Relaxed crystal structures

Cs2PbSi (I41/a), relaxed in HSE06:
{"group": "I4_1/a", "origin": 2, "cell": {"a": 11.973, "c": 19.442}, "sites": [["Cs", "16f", 0.2704, 0.8859, -0.0024], ["Cs", "16f", 0.862, 0.8543, 0.1308], ["Si", "16f", 0.0542, 0.8359, 0.4186], ["Pb", "16f", 0.0576, 0.6347, 0.932]]}

Cs4PbSi3 (P-43n), relaxed in HSE06:
{"group": "P-43n", "cell": {"a": 13.99}, "sites": [["Cs", "8e", 0.3235, 0.3235, 0.3235], ["Cs", "24i", 0.3496, 0.1377, 0.0645], ["Pb", "8e", 0.0774, 0.0774, 0.0774], ["Si", "24i", 0.0572, 0.3098, 0.434]]}

Cs2PbSi (P-42c), relaxed in HSE06:
{"group": "P-42c", "cell": {"a": 14.301, "c": 14.423}, "sites": [["Cs", "8n", 0.8233, 0.3384, 0.0724], ["Cs", "8n", 0.8344, 0.1534, 0.8156], ["Cs", "8n", 0.567, 0.3519, 0.8827], ["Cs", "8n", 0.6298, 0.0675, 0.1003], ["Pb", "8n", 0.5767, 0.0752, 0.8254], ["Pb", "8n", 0.9186, 0.0711, 0.0743], ["Si", "8n", 0.5563, 0.3109, 0.1857], ["Si", "8n", 0.8064, 0.4352, 0.8052]]}

Cs3AuSi4 (Pmmn), relaxed in HSE06:
{"group": "Pmmn", "origin": 2, "cell": {"a": 7.273, "b": 13.165, "c": 5.968}, "sites": [["Cs", "2b", 0.75, 0.25, 0.5648], ["Cs", "4e", 0.25, 0.5182, 0.8489], ["Au", "2a", 0.25, 0.25, 0.6988], ["Si", "4f", 0.4248, 0.25, 0.068], ["Si", "4e", 0.25, 0.3471, 0.3321]]}

Cs2PbSi (Ibca), relaxed in HSE06:
{"group": "Ibca", "cell": {"a": 12.44, "b": 11.588, "c": 19.525}, "sites": [["Cs", "8c", 0.132, 0, 0.25], ["Cs", "8d", 0.25, 0.1131, 0], ["Cs", "16f", 0.131, 0.3646, 0.1376], ["Pb", "16f", 0.0593, 0.1342, 0.4299], ["Si", "16f", 0.0841, 0.3029, 0.3275]]}

Cs4CdIn2Si20 (P42/mmc), relaxed in HSE06:
{"group": "P4_2/mmc", "cell": {"a": 10.712, "c": 10.706}, "sites": [["Cs", "2c", 0, 0.5, 0], ["Cs", "2f", 0.5, 0.5, 0.25], ["Cs", "4j", 0.2442, 0, 0], ["Cd", "2e", 0, 0, 0.25], ["In", "4k", 0.2491, 0.5, 0.5], ["Si", "16r", 0.1828, 0.6842, 0.1834], ["Si", "8o", 0, 0.7963, 0.1142], ["Si", "8p", 0.5, 0.1146, 0.7941], ["Si", "8q", 0.2943, 0.6147, 0]]}

Cs3RbPb2Si2 (P-42c), relaxed in HSE06:
{"group": "P-42c", "cell": {"a": 14.205, "c": 14.307}, "sites": [["Rb", "8n", 0.8301, 0.3415, 0.0777], ["Cs", "8n", 0.8342, 0.1571, 0.8166], ["Cs", "8n", 0.5662, 0.3517, 0.886], ["Cs", "8n", 0.6312, 0.0674, 0.1001], ["Pb", "8n", 0.5771, 0.0758, 0.826], ["Pb", "8n", 0.9198, 0.0734, 0.0751], ["Si", "8n", 0.5583, 0.3114, 0.1865], ["Si", "8n", 0.8064, 0.4361, 0.8071]]}

Cs3RbPb2Si2 (I-4c2), relaxed in HSE06:
{"group": "I-4c2", "cell": {"a": 11.891, "c": 19.656}, "sites": [["Cs", "16i", 0.1329, 0.7387, 0.8672], ["Cs", "8e", 0.6273, 0.6273, 0.25], ["Rb", "8h", 0.3765, 0.8765, 0], ["Pb", "16i", 0.0599, 0.8854, 0.0553], ["Si", "16i", 0.9451, 0.5867, 0.2066]]}

Cs3RbPb2Si2 (P1), relaxed in HSE06:
{"group": "P1", "cell": {"a": 14.18, "b": 14.182, "c": 14.259, "alpha": 89.98, "beta": 89.71, "gamma": 89.95}, "sites": [["Cs", "1a", 0, 0, 0], ["Cs", "1a", 0, 0.7033, 0.2727], ["Cs", "1a", 0.1342, 0.7026, 0.0045], ["Cs", "1a", 0.2048, 0.4154, 0.7839], ["Cs", "1a", 0.2145, 0.7868, 0.4972], ["Cs", "1a", 0.2165, 0.9196, 0.7653], ["Cs", "1a", 0.2282, 0.5281, 0.3155], ["Cs", "1a", 0.2306, 0.1701, 0.9553], ["Cs", "1a", 0.3814, 0.0211, 0.4581], ["Cs", "1a", 0.391, 0.6928, 0.8132], ["Cs", "1a", 0.4008, 0.204, 0.199], ["Cs", "1a", 0.4024, 0.5076, 0.0684], ["Cs", "1a", 0.5023, 0.9839, 0.9876], ["Cs", "1a", 0.6292, 0.9896, 0.286], ["Cs", "1a", 0.6354, 0.7264, 0.9872], ["Cs", "1a", 0.7298, 0.5263, 0.7006], ["Cs", "1a", 0.7338, 0.5135, 0.2014], ["Cs", "1a", 0.7399, 0.6952, 0.455], ["Cs", "1a", 0.7486, 0.0206, 0.8126], ["Cs", "1a", 0.9022, 0.1708, 0.3156], ["Cs", "1a", 0.9091, 0.5264, 0.9554], ["Cs", "1a", 0.9165, 0.9196, 0.5016], ["Cs", "1a", 0.922, 0.7865, 0.7699], ["Cs", "1a", 0.9361, 0.4177, 0.4869], ["Rb", "1a", 0.1317, 0.9995, 0.2605], ["Rb", "1a", 0.1926, 0.2849, 0.4874], ["Rb", "1a", 0.4177, 0.5234, 0.568], ["Rb", "1a", 0.4272, 0.1928, 0.7008], ["Rb", "1a", 0.4956, 0.7306, 0.2872], ["Rb", "1a", 0.7115, 0.1931, 0.5669], ["Rb", "1a", 0.7321, 0.2116, 0.0692], ["Rb", "1a", 0.9443, 0.2839, 0.7842], ["Pb", "1a", 0.141, 0.2714, 0.2146], ["Pb", "1a", 0.1462, 0.4214, 0.0605], ["Pb", "1a", 0.4784, 0.2878, 0.4608], ["Pb", "1a", 0.4895, 0.9363, 0.7115], ["Pb", "1a", 0.4896, 0.7817, 0.559], ["Pb", "1a", 0.494, 0.4254, 0.8036], ["Pb", "1a", 0.4956, 0.444, 0.3129], ["Pb", "1a", 0.5008, 0.2705, 0.9541], ["Pb", "1a", 0.6357, 0.2775, 0.3115], ["Pb", "1a", 0.6406, 0.4377, 0.9588], ["Pb", "1a", 0.6405, 0.9376, 0.5582], ["Pb", "1a", 0.6428, 0.7834, 0.7102], ["Pb", "1a", 0.6463, 0.4272, 0.4651], ["Pb", "1a", 0.6607, 0.285, 0.8082], ["Pb", "1a", 0.9889, 0.2724, 0.0595], ["Pb", "1a", 0.9888, 0.4253, 0.2104], ["Si", "1a", 0.0076, 0.5419, 0.6932], ["Si", "1a", 0.012, 0.0433, 0.7004], ["Si", "1a", 0.0126, 0.6601, 0.572], ["Si", "1a", 0.1204, 0.0437, 0.5665], ["Si", "1a", 0.1277, 0.6617, 0.7003], ["Si", "1a", 0.1345, 0.161, 0.6878], ["Si", "1a", 0.1363, 0.5433, 0.5792], ["Si", "1a", 0.2541, 0.7977, 0.204], ["Si", "1a", 0.2567, 0.9089, 0.0716], ["Si", "1a", 0.3723, 0.9202, 0.1942], ["Si", "1a", 0.3745, 0.7874, 0.0846], ["Si", "1a", 0.7574, 0.7928, 0.1951], ["Si", "1a", 0.7623, 0.9231, 0.0832], ["Si", "1a", 0.8764, 0.7968, 0.0741], ["Si", "1a", 0.8797, 0.9103, 0.2039], ["Si", "1a", 0.999, 0.1625, 0.5808]]}
